Relaxed structures: F-43m ZnS(110) on Fm-3m Cs2TeCl6(110)

4 cells of ZnS(110) on 1 of Cs2TeCl6(110), with [1-10] along [1-10]; the film is strained by −3.3% and −3.3% in the plane and +2.8% along its normal. The learned potential PET-MAD placed the film on the substrate, for up to three pairs of terminations. DFT then relaxed up to 6 Å on each side of the interface, with the rest of the substrate held and the rest of the film rigid, and the same atoms of each slab alone.

The interface (30 Cl, 10 Cs, 40 S, 5 Te and 40 Zn atoms), relaxed in r2SCAN+rVV10:
125
Lattice="7.3418 0 0 0 10.3828 0 0 0 51.2" pbc="T T F"
Cl 1.858 0 6.692
Cl 5.487 0.002 6.694
Te 0.002 -0.001 8.393
Cl 7.341 2.558 8.463
Cl 7.338 7.821 8.454
Cs 3.675 2.466 8.563
Cs 3.675 7.914 8.554
Cl 1.881 5.19 10.303
Cl 5.457 5.191 10.297
Cl 1.79 10.376 10.279
Cl 5.554 10.378 10.279
Cs 0 2.596 12.141
Cl 3.671 2.641 12.141
Te 3.671 5.191 12.141
Cl 3.671 7.742 12.141
Cs 0 7.787 12.141
Cl 1.868 5.191 13.944
Cl 5.474 5.191 13.944
Cl 1.803 0 14.009
Cl 5.539 0 14.009
Te 0 0 15.812
Cl 0 2.55 15.812
Cs 3.671 2.596 15.812
Cl 0 7.833 15.812
Cs 3.671 7.787 15.812
Cl 1.803 0 17.615
Cl 5.539 0 17.615
Cl 1.868 5.191 17.68
Cl 5.474 5.191 17.68
Cs 0.001 2.601 19.451
Cl 3.671 2.638 19.475
Te 3.671 5.194 19.488
Cl 3.671 7.746 19.476
Cs 7.341 7.782 19.458
Cl 1.867 5.195 21.302
Cl 5.474 5.194 21.302
Cl 1.786 10.38 21.336
Cl 5.553 10.38 21.338
Cl 7.341 2.544 22.979
Cl 7.34 7.853 23.006
Te -0.001 0.003 23.126
Cs 3.67 2.579 23.125
Cs 3.67 7.796 23.154
Cl 1.925 0.047 24.884
Cl 5.418 0.048 24.885
S 0.003 2.712 26.631
S 3.674 2.764 26.648
S 0.003 7.708 26.644
S 3.674 7.738 26.659
Zn 1.816 8.993 26.965
Zn 5.533 8.992 26.965
Zn 1.812 3.817 27.289
Zn 5.536 3.817 27.289
Zn 0.004 1.509 28.613
Zn 3.675 1.5 28.613
S 1.838 0.128 28.692
S 5.511 0.128 28.692
Zn 3.674 6.745 28.712
Zn 0.003 6.769 28.711
S 1.834 5.384 28.872
S 5.515 5.384 28.872
S 0.004 2.693 30.656
S 3.675 2.693 30.651
S 0.004 7.964 30.702
S 3.675 7.959 30.695
Zn 1.841 9.329 30.688
Zn 5.508 9.329 30.688
Zn 1.839 4.061 30.756
Zn 5.51 4.061 30.755
S 1.839 0.159 32.65
S 5.51 0.159 32.65
Zn 0.004 1.519 32.651
Zn 3.675 1.519 32.651
S 1.839 5.35 32.65
S 5.51 5.35 32.65
Zn 0.004 6.71 32.651
Zn 3.675 6.71 32.651
S 0.004 2.755 34.602
S 3.675 2.755 34.602
Zn 1.839 4.115 34.603
Zn 5.51 4.115 34.603
S 0.004 7.946 34.602
S 3.675 7.946 34.602
Zn 1.839 9.306 34.603
Zn 5.51 9.306 34.603
S 1.839 0.159 36.554
S 5.51 0.159 36.554
Zn 0.004 1.519 36.555
Zn 3.675 1.519 36.555
S 1.839 5.35 36.554
S 5.51 5.35 36.554
Zn 0.004 6.71 36.555
Zn 3.675 6.71 36.555
S 0.004 2.755 38.506
S 3.675 2.755 38.506
Zn 1.839 4.115 38.507
Zn 5.51 4.115 38.507
S 0.004 7.946 38.506
S 3.675 7.946 38.506
Zn 1.839 9.306 38.507
Zn 5.51 9.306 38.507
Zn 0.003 1.504 40.425
Zn 3.674 1.504 40.425
Zn 0.003 6.696 40.425
Zn 3.674 6.696 40.425
S 1.838 0.136 40.483
S 5.509 0.136 40.483
S 1.838 5.327 40.483
S 5.509 5.327 40.483
S 0.002 2.763 42.366
S 3.673 2.763 42.366
S 0.002 7.954 42.366
S 3.673 7.954 42.366
Zn 1.838 4.135 42.504
Zn 5.509 4.135 42.504
Zn 1.838 9.326 42.504
Zn 5.509 9.326 42.504
Zn 3.668 1.143 43.925
Zn 7.339 1.143 43.925
Zn 3.668 6.334 43.925
Zn 7.339 6.334 43.925
S 1.834 0.046 44.523
S 5.505 0.046 44.523
S 1.834 5.238 44.523
S 5.505 5.238 44.523

The strained slab of F-43m ZnS(110) alone (40 S and 40 Zn atoms), relaxed in r2SCAN+rVV10:
80
Lattice="7.3418 0 0 0 10.3828 0 0 0 32" pbc="T T F"
S 0.003 2.635 7.042
S 3.673 2.635 7.042
S 0.002 7.826 7.042
S 3.673 7.826 7.042
Zn 1.838 3.74 7.641
Zn 5.509 3.739 7.641
Zn 1.838 8.931 7.641
Zn 5.509 8.931 7.641
Zn 0.004 1.537 9.068
Zn 3.675 1.537 9.069
Zn 0.004 6.728 9.069
Zn 3.675 6.728 9.068
S 1.839 0.162 9.21
S 5.51 0.162 9.21
S 1.839 5.354 9.21
S 5.51 5.354 9.21
S 0.005 2.726 11.096
S 3.676 2.726 11.096
S 0.005 7.917 11.096
S 3.676 7.917 11.096
Zn 1.841 4.096 11.152
Zn 5.512 4.096 11.152
Zn 1.841 9.287 11.152
Zn 5.512 9.287 11.152
S 1.842 0.157 13.074
S 5.513 0.157 13.074
Zn 0.007 1.517 13.074
Zn 3.678 1.517 13.074
S 1.842 5.349 13.074
S 5.513 5.349 13.074
Zn 0.007 6.709 13.074
Zn 3.678 6.709 13.074
S 0.007 2.753 15.026
S 3.678 2.753 15.026
Zn 1.843 4.113 15.027
Zn 5.513 4.113 15.027
S 0.007 7.944 15.026
S 3.678 7.944 15.026
Zn 1.843 9.305 15.027
Zn 5.513 9.305 15.027
S 1.842 0.157 16.978
S 5.513 0.157 16.978
Zn 0.007 1.517 16.979
Zn 3.678 1.517 16.979
S 1.842 5.349 16.978
S 5.513 5.349 16.978
Zn 0.007 6.709 16.979
Zn 3.678 6.709 16.979
S 0.007 2.753 18.93
S 3.678 2.753 18.93
Zn 1.843 4.113 18.931
Zn 5.513 4.113 18.931
S 0.007 7.944 18.93
S 3.678 7.944 18.93
Zn 1.843 9.305 18.931
Zn 5.513 9.305 18.931
Zn 0.006 1.503 20.848
Zn 3.677 1.503 20.848
Zn 0.006 6.694 20.848
Zn 3.677 6.694 20.848
S 1.841 0.134 20.906
S 5.512 0.134 20.906
S 1.841 5.326 20.906
S 5.512 5.326 20.906
S 0.005 2.761 22.789
S 3.676 2.761 22.789
S 0.005 7.952 22.789
S 3.676 7.952 22.789
Zn 1.841 4.133 22.927
Zn 5.512 4.133 22.927
Zn 1.841 9.325 22.927
Zn 5.512 9.325 22.927
Zn 0 1.141 24.349
Zn 3.671 1.141 24.349
Zn 0 6.332 24.349
Zn 3.671 6.332 24.349
S 1.837 0.045 24.946
S 5.508 0.045 24.946
S 1.837 5.236 24.946
S 5.508 5.236 24.946
